Relaxed crystal structures

Na3AgSn2O6 (C2/m), relaxed in r2SCAN:
{"group": "C2/m", "cell": {"a": 5.632, "b": 9.703, "c": 5.8, "beta": 109.74}, "sites": [["Na", "2a", 0, 0, 0], ["Na", "4g", 0, 0.3459, 0], ["Ag", "2d", 0, 0.5, 0.5], ["Sn", "4h", 0, 0.1677, 0.5], ["O", "4i", 0.1913, 0, 0.7165], ["O", "8j", 0.2329, 0.1914, 0.2848]]}

ThAgAsO (P4/nmm), relaxed in r2SCAN:
{"group": "P4/nmm", "origin": 2, "cell": {"a": 4.025, "c": 9.053}, "sites": [["Th", "2c", 0.25, 0.25, 0.1477], ["Ag", "2b", 0.75, 0.25, 0.5], ["As", "2c", 0.25, 0.25, 0.7059], ["O", "2a", 0.75, 0.25, 0]]}

ThAgSbO (P4/nmm), relaxed in r2SCAN:
{"group": "P4/nmm", "origin": 2, "cell": {"a": 4.138, "c": 9.601}, "sites": [["Th", "2c", 0.25, 0.25, 0.1342], ["Ag", "2b", 0.75, 0.25, 0.5], ["Sb", "2c", 0.25, 0.25, 0.7061], ["O", "2a", 0.75, 0.25, 0]]}

NaAgSnO3 (C2/m), relaxed in r2SCAN:
{"group": "C2/m", "cell": {"a": 5.574, "b": 9.876, "c": 5.864, "beta": 107.07}, "sites": [["Ag", "2a", 0, 0, 0], ["Na", "4g", 0, 0.3405, 0], ["Ag", "2d", 0, 0.5, 0.5], ["Sn", "4h", 0, 0.1679, 0.5], ["O", "4i", 0.182, 0, 0.7088], ["O", "8j", 0.2438, 0.1951, 0.2902]]}

Na3AgHf2O6 (C2/m), relaxed in r2SCAN:
{"group": "C2/m", "cell": {"a": 5.65, "b": 9.709, "c": 5.856, "beta": 109.93}, "sites": [["Na", "2a", 0, 0, 0], ["Na", "4g", 0, 0.3454, 0], ["Ag", "2d", 0, 0.5, 0.5], ["Hf", "4h", 0, 0.168, 0.5], ["O", "4i", 0.1879, 0, 0.7184], ["O", "8j", 0.2308, 0.1933, 0.2854]]}
